Relaxed point defects in ZrTa2O7 (Pnna)

Each is one defect in a periodic cell, named by the atoms that it adds and removes. Nearby atoms may have rearranged, and its site needn't be the most stable one. Unless it was free, the lattice is the bulk crystal's, which may come from another functional.

One interstitial H atom (HO112Ta32Zr16, charge +1), loosely relaxed in r2SCAN:
161
Lattice="-5.6735 0 9.7585 -5.6735 0 -9.7585 0 -17.7726 0" pbc="T T T"
O -5.658 -11.501 -9.611
Zr -5.916 -13.308 -8.547
O -5.651 -15.147 -7.452
O -5.96 -7.557 -7.432
O -5.39 -10.19 -7.202
O -7.047 -12.465 -7.075
O -7.145 -5.279 -7.05
O -5.682 -2.605 -7.147
O -7.094 -17.751 -6.829
Ta -6.912 -15.969 -6.169
Ta -6.809 -10.618 -6.118
Ta -7.372 -7.138 -6.103
Zr -5.42 -4.441 -6.093
Ta -7.381 -1.757 -6.077
O -7.091 -8.881 -5.337
O -7.052 -14.208 -5.124
O -7.107 -3.518 -5.081
O -5.46 -16.593 -4.992
O -5.693 -6.252 -5.015
O -3.107 -1.304 -4.985
H -5.656 -17.674 -4.877
O -8.245 -16.459 -4.772
O -5.902 -1.189 -4.758
O -4.254 -14.263 -4.681
O -5.656 -11.514 -4.738
O -8.529 -6.252 -4.723
O -2.858 -6.26 -4.727
O -4.301 -3.558 -4.629
O -4.258 -8.884 -4.413
Ta -3.953 -15.999 -3.656
Zr -5.931 -13.324 -3.657
Zr -2.581 -4.461 -3.656
Ta -3.98 -10.625 -3.649
Ta -4.54 -7.142 -3.634
Zr -8.264 -4.44 -3.648
Ta -4.477 -1.777 -3.618
O -4.257 0.001 -2.927
O -4.203 -12.491 -2.706
O -4.304 -5.3 -2.675
O -5.666 -15.159 -2.606
O -8.228 -10.192 -2.558
O -2.56 -10.2 -2.559
O -8.532 -2.619 -2.577
O -2.857 -2.612 -2.579
O -5.958 -7.575 -2.55
O -2.824 -15.154 -2.293
O -8.493 -15.15 -2.295
O -5.389 -10.209 -2.32
O -8.795 -7.571 -2.313
O -3.118 -7.568 -2.315
O -5.695 -2.616 -2.294
O -7.05 -12.466 -2.202
O -1.37 -12.461 -2.195
O -7.142 -5.305 -2.191
O -1.462 -5.301 -2.191
O -1.416 -17.767 -1.965
O -7.098 0.001 -1.987
Ta -6.83 -16.028 -1.225
Ta -1.128 -16.026 -1.193
Zr -8.761 -13.323 -1.218
Zr -3.081 -13.309 -1.212
Ta -6.815 -10.623 -1.234
Ta -1.142 -10.619 -1.237
Ta -7.378 -7.143 -1.226
Ta -1.697 -7.141 -1.228
Zr -5.431 -4.448 -1.207
Ta -7.383 -1.739 -1.197
Ta -1.681 -1.732 -1.176
O -7.091 -8.886 -0.457
O -1.422 -8.883 -0.456
O -7.047 -14.198 -0.245
O -1.373 -14.192 -0.234
O -7.141 -3.568 -0.236
O -1.465 -3.572 -0.229
O -11.065 -16.463 -0.105
O -5.393 -16.466 -0.146
O -8.491 -11.505 -0.147
O -2.824 -11.502 -0.148
O -5.692 -6.259 -0.14
O -8.798 -1.298 -0.113
O -3.121 -1.306 -0.115
O -8.227 -16.465 0.116
O -2.559 -16.452 0.121
O -5.657 -11.504 0.148
O -5.959 -1.301 0.119
O -0.286 -1.3 0.147
O -9.883 -14.195 0.243
O -4.216 -14.187 0.231
O -8.531 -6.258 0.155
O -2.853 -6.257 0.156
O -4.303 -3.569 0.247
O -9.977 -3.566 0.252
O -9.93 -8.878 0.463
O -4.255 -8.877 0.465
Ta -9.636 -16.027 1.206
Ta -4.01 -16.032 1.17
Zr -5.929 -13.323 1.213
Ta -9.644 -10.618 1.233
Ta -3.983 -10.617 1.236
Ta -10.21 -7.138 1.24
Ta -4.536 -7.138 1.245
Zr -8.263 -4.438 1.227
Zr -2.594 -4.446 1.223
Ta -10.2 -1.736 1.225
Ta -4.545 -1.737 1.204
O -9.923 -17.764 1.991
O -4.26 -17.764 1.973
O -9.88 -12.458 2.199
O -4.217 -12.461 2.198
O -9.975 -5.299 2.208
O -4.304 -5.3 2.205
O -5.656 -15.151 2.285
O -8.228 -10.191 2.321
O -2.558 -10.197 2.323
O -5.956 -7.574 2.327
O -8.526 -2.612 2.298
O -2.843 -2.602 2.302
O -8.488 -15.143 2.585
O -2.821 -15.146 2.581
O -5.395 -10.193 2.56
O -8.795 -7.571 2.565
O -3.117 -7.565 2.567
O -5.687 -2.616 2.593
O -7.052 -12.465 2.68
O -7.141 -5.305 2.687
O -7.091 -17.766 2.904
Ta -6.814 -10.625 3.648
Ta -7.373 -7.144 3.648
Ta -6.813 -16.024 3.671
Zr -8.759 -13.322 3.657
Zr -3.102 -13.288 3.665
Zr -5.43 -4.439 3.668
Ta -7.367 -1.735 3.682
O -7.095 -8.887 4.422
O -7.058 -14.193 4.647
O -8.495 -11.512 4.731
O -2.817 -11.501 4.736
O -5.695 -6.258 4.74
O -7.139 -3.572 4.65
O -5.401 -16.456 4.765
O -3.108 -1.301 4.773
O -8.24 -16.461 4.993
O -5.653 -11.504 5.027
O -5.95 -1.305 5.003
O -4.211 -14.189 5.114
O -4.294 -3.568 5.121
O -4.256 -8.878 5.344
Ta -3.984 -16.029 6.082
Zr -5.921 -13.324 6.1
Ta -3.981 -10.617 6.121
Ta -4.537 -7.137 6.12
Ta -4.537 -1.739 6.095
O -4.255 -17.767 6.861
O -4.209 -12.458 7.08
O -4.299 -5.298 7.086
O -5.659 -15.146 7.177
O -5.956 -7.57 7.207
O -5.393 -10.187 7.441
O -5.693 -2.611 7.479
Zr -5.424 -4.437 8.551
O -5.692 -6.257 9.618

One interstitial H atom (HO112Ta32Zr16, charge -1), loosely relaxed in r2SCAN:
161
Lattice="-5.6735 0 9.7585 -5.6735 0 -9.7585 0 -17.7726 0" pbc="T T T"
O -5.643 -11.502 -9.6
Zr -5.881 -13.33 -8.547
O -5.69 -15.173 -7.518
O -5.996 -7.583 -7.464
O -5.358 -10.184 -7.19
O -5.731 -2.637 -7.184
O -7.019 -12.467 -7.083
O -7.174 -5.317 -7.089
O -7.116 -0.01 -6.867
Ta -6.786 -16.038 -6.098
Ta -6.786 -10.629 -6.125
Ta -7.402 -7.152 -6.125
Zr -5.457 -4.45 -6.102
Ta -7.403 -1.743 -6.095
O -7.099 -8.888 -5.354
O -5.329 -16.474 -5.077
O -7.009 -14.206 -5.143
O -7.173 -3.587 -5.128
O -5.716 -6.278 -5.045
O -3.163 -1.324 -5.021
O -5.998 -1.314 -4.768
O -8.179 -16.471 -4.737
O -4.125 -14.201 -4.681
O -5.644 -11.491 -4.73
O -8.552 -6.274 -4.737
O -2.896 -6.248 -4.741
O -4.341 -3.581 -4.649
O -4.257 -8.896 -4.423
Ta -3.925 -15.981 -3.728
Zr -5.848 -13.337 -3.705
Ta -3.921 -10.65 -3.674
Ta -4.56 -7.162 -3.66
Zr -8.293 -4.449 -3.665
Zr -2.642 -4.439 -3.663
Ta -4.569 -1.708 -3.674
O -4.29 -17.749 -2.943
O -5.648 -15.173 -2.659
O -4.167 -12.466 -2.69
O -4.339 -5.318 -2.684
O -8.196 -10.19 -2.555
O -2.507 -10.199 -2.589
O -5.99 -7.587 -2.586
O -8.556 -2.628 -2.602
O -2.891 -2.612 -2.602
O -8.507 -15.175 -2.29
O -2.826 -15.144 -2.275
O -5.335 -10.202 -2.307
O -8.825 -7.579 -2.321
O -3.151 -7.584 -2.326
O -5.718 -2.617 -2.298
O -1.348 -12.469 -2.193
O -7.006 -12.448 -2.245
O -7.169 -5.318 -2.211
O -1.506 -5.317 -2.213
O -7.124 -0.012 -1.995
O -1.44 -0.004 -1.975
Ta -6.76 -10.647 -1.255
Ta -6.778 -16.025 -1.235
Ta -1.131 -16.033 -1.206
Zr -8.707 -13.346 -1.216
Zr -3.078 -13.329 -1.191
Ta -1.116 -10.639 -1.229
Ta -7.392 -7.166 -1.244
Ta -1.727 -7.159 -1.242
Zr -5.463 -4.444 -1.23
Ta -7.403 -1.736 -1.22
Ta -1.735 -1.74 -1.215
O -7.088 -8.896 -0.481
O -1.431 -8.889 -0.467
O -6.946 -14.202 -0.4
O -7.172 -3.588 -0.252
O -1.507 -3.587 -0.255
O -5.348 -16.483 -0.181
O -1.354 -14.191 -0.242
O -5.711 -6.276 -0.167
O -11.05 -16.479 -0.149
O -8.467 -11.522 -0.139
O -2.819 -11.503 -0.149
O -8.832 -1.323 -0.14
O -3.159 -1.312 -0.134
O -2.537 -16.454 0.138
O -8.547 -6.284 0.143
O -2.88 -6.279 0.144
O -5.996 -1.318 0.118
O -0.325 -1.328 0.111
O -8.169 -16.437 0.157
O -9.846 -14.216 0.248
O -5.669 -11.499 0.187
O -10.008 -3.599 0.214
O -4.336 -3.583 0.229
O -4.224 -14.192 0.26
O -9.923 -8.888 0.463
O -4.276 -8.903 0.469
Ta -9.629 -16.067 1.219
Ta -3.98 -16.014 1.191
Ta -10.239 -7.153 1.224
Ta -4.566 -7.165 1.22
Zr -8.297 -4.458 1.196
Zr -2.627 -4.449 1.21
Ta -10.247 -1.772 1.185
Ta -4.569 -1.736 1.201
Zr -6.015 -13.338 1.254
Ta -3.981 -10.651 1.268
Ta -9.594 -10.622 1.251
H -7.806 -13.752 1.686
O -9.961 -0.049 1.946
O -4.281 0.001 1.958
O -4.209 -12.463 2.217
O -9.864 -12.434 2.194
O -10.011 -5.313 2.185
O -4.331 -5.317 2.189
O -5.707 -15.2 2.26
O -8.175 -10.178 2.331
O -2.522 -10.206 2.298
O -6.003 -7.566 2.298
O -8.565 -2.646 2.278
O -2.888 -2.626 2.278
O -2.846 -15.161 2.601
O -5.313 -10.12 2.643
O -8.834 -7.571 2.566
O -3.158 -7.584 2.561
O -5.716 -2.63 2.582
O -7.165 -5.292 2.667
O -8.641 -15.425 2.778
O -6.829 -12.31 2.855
O -7.09 -0.06 2.887
Zr -8.559 -13.355 3.464
Ta -7.407 -7.117 3.635
Zr -5.444 -4.447 3.648
Ta -6.795 -16.105 3.68
Zr -3.061 -13.33 3.652
Ta -6.748 -10.551 3.719
Ta -7.413 -1.78 3.669
O -7.107 -8.801 4.48
O -6.973 -14.236 4.597
O -7.168 -3.595 4.636
O -5.323 -16.502 4.713
O -8.469 -11.497 4.702
O -2.811 -11.504 4.729
O -5.709 -6.262 4.719
O -3.16 -1.316 4.739
O -5.999 -1.329 5.004
O -8.105 -16.525 5.109
O -4.184 -14.201 5.118
O -5.648 -11.46 5.114
O -4.33 -3.583 5.111
O -4.258 -8.897 5.351
Ta -3.953 -16.042 6.068
Zr -5.899 -13.339 6.097
Ta -3.946 -10.636 6.136
Ta -4.563 -7.155 6.104
Ta -4.567 -1.744 6.076
O -4.27 -0.01 6.848
O -5.665 -15.167 7.146
O -4.181 -12.482 7.085
O -4.335 -5.316 7.068
O -5.987 -7.581 7.185
O -5.345 -10.192 7.488
O -5.725 -2.627 7.459
Zr -5.472 -4.453 8.517
O -5.716 -6.275 9.592

One interstitial H atom (HO112Ta32Zr16, atomic moments summing to 0.8 μB), loosely relaxed in r2SCAN:
161
Lattice="-5.6735 0 9.7585 -5.6735 0 -9.7585 0 -17.7726 0" pbc="T T T"
O -5.647 -11.493 -9.613
Zr -5.931 -13.304 -8.547
O -5.659 -15.126 -7.464
O -5.963 -7.567 -7.438
O -5.382 -10.181 -7.195
O -5.687 -2.63 -7.168
O -7.046 -12.442 -7.079
O -7.14 -5.299 -7.06
O -7.101 0 -6.85
Ta -6.977 -15.961 -6.221
Ta -6.807 -10.614 -6.117
Ta -7.372 -7.134 -6.106
Zr -5.42 -4.44 -6.087
Ta -7.351 -1.745 -6.097
O -7.087 -8.876 -5.34
O -7.065 -14.165 -5.111
O -7.097 -3.555 -5.078
O -5.483 -16.582 -4.989
O -5.697 -6.263 -5.016
O -3.08 -1.316 -4.973
H -5.635 -17.613 -4.905
O -8.281 -16.432 -4.797
O -5.873 -1.221 -4.774
O -4.266 -14.254 -4.685
O -5.647 -11.507 -4.738
O -8.537 -6.258 -4.724
O -2.861 -6.27 -4.725
O -4.278 -3.578 -4.638
O -4.257 -8.887 -4.409
Ta -3.993 -16.007 -3.667
Zr -5.946 -13.328 -3.662
Zr -2.571 -4.463 -3.658
Zr -8.247 -4.431 -3.651
Ta -3.983 -10.63 -3.646
Ta -4.537 -7.144 -3.633
Ta -4.466 -1.779 -3.629
O -4.254 -0.001 -2.921
O -4.203 -12.483 -2.707
O -4.299 -5.313 -2.675
O -5.668 -15.152 -2.596
O -8.229 -10.187 -2.555
O -2.559 -10.196 -2.563
O -5.959 -7.583 -2.555
O -8.531 -2.629 -2.564
O -2.856 -2.63 -2.57
O -8.496 -15.137 -2.299
O -2.828 -15.149 -2.299
O -5.387 -10.206 -2.315
O -8.797 -7.576 -2.307
O -3.117 -7.576 -2.313
O -5.7 -2.63 -2.299
O -7.054 -12.456 -2.198
O -1.372 -12.453 -2.194
O -7.137 -5.318 -2.192
O -1.458 -5.309 -2.191
O -7.093 0 -1.973
O -1.417 0.002 -1.968
Ta -6.846 -16.02 -1.217
Ta -1.161 -16.026 -1.196
Zr -8.769 -13.319 -1.217
Zr -3.096 -13.317 -1.213
Ta -6.816 -10.625 -1.231
Ta -1.147 -10.623 -1.236
Ta -7.373 -7.14 -1.228
Ta -1.694 -7.143 -1.23
Zr -5.421 -4.448 -1.209
Ta -7.343 -1.74 -1.182
Ta -1.66 -1.74 -1.184
O -7.09 -8.885 -0.461
O -1.422 -8.884 -0.459
O -7.063 -14.184 -0.234
O -1.382 -14.183 -0.238
O -7.132 -3.588 -0.228
O -1.449 -3.579 -0.227
O -11.081 -16.451 -0.108
O -5.408 -16.443 -0.134
O -8.485 -11.498 -0.146
O -2.815 -11.5 -0.146
O -5.698 -6.268 -0.14
O -8.776 -1.307 -0.099
O -3.093 -1.318 -0.103
O -8.244 -16.453 0.119
O -2.57 -16.444 0.114
O -5.927 -1.328 0.12
O -0.267 -1.306 0.135
O -9.896 -14.181 0.237
O -4.228 -14.167 0.223
O -5.651 -11.497 0.152
O -8.536 -6.263 0.156
O -2.862 -6.272 0.152
O -9.964 -3.575 0.248
O -4.293 -3.592 0.236
O -9.927 -8.875 0.468
O -4.255 -8.883 0.469
Ta -9.668 -16.021 1.205
Ta -4.022 -16.039 1.19
Zr -5.927 -13.326 1.217
Ta -9.646 -10.616 1.236
Ta -3.98 -10.624 1.242
Ta -10.208 -7.135 1.244
Ta -4.535 -7.142 1.243
Zr -2.586 -4.451 1.218
Zr -8.255 -4.44 1.232
Ta -10.179 -1.739 1.22
Ta -4.497 -1.746 1.231
O -9.924 -17.762 1.985
O -4.282 -17.77 1.988
O -9.885 -12.45 2.198
O -4.218 -12.447 2.207
O -9.974 -5.308 2.209
O -4.304 -5.317 2.205
O -5.661 -15.143 2.295
O -8.222 -10.19 2.316
O -2.551 -10.187 2.317
O -5.96 -7.582 2.32
O -2.86 -2.659 2.306
O -8.527 -2.621 2.309
O -2.853 -15.053 2.547
O -8.494 -15.136 2.581
O -5.391 -10.188 2.568
O -8.797 -7.576 2.571
O -3.12 -7.575 2.571
O -5.69 -2.63 2.595
O -7.054 -12.462 2.682
O -7.136 -5.314 2.688
O -7.099 -17.766 2.91
Ta -6.814 -10.63 3.645
Ta -7.369 -7.146 3.646
Ta -6.84 -16.02 3.675
Zr -8.774 -13.323 3.659
Zr -3.098 -13.279 3.69
Zr -5.414 -4.443 3.67
Ta -7.338 -1.738 3.685
O -7.095 -8.889 4.418
O -7.076 -14.183 4.654
O -8.487 -11.508 4.731
O -2.811 -11.467 4.738
O -5.703 -6.264 4.74
O -7.121 -3.587 4.656
O -5.423 -16.448 4.772
O -3.078 -1.31 4.795
O -8.259 -16.453 4.986
O -5.646 -11.5 5.028
O -5.921 -1.317 4.994
O -4.234 -14.175 5.114
O -4.282 -3.581 5.119
O -4.256 -8.873 5.351
Ta -4.007 -16.02 6.084
Zr -5.934 -13.321 6.102
Ta -3.983 -10.612 6.126
Ta -4.533 -7.132 6.123
Ta -4.494 -1.736 6.092
O -4.253 -17.76 6.863
O -4.214 -12.45 7.082
O -4.298 -5.306 7.087
O -5.663 -15.136 7.178
O -5.957 -7.574 7.202
O -5.396 -10.182 7.447
O -5.69 -2.619 7.473
Zr -5.412 -4.437 8.547
O -5.698 -6.26 9.618
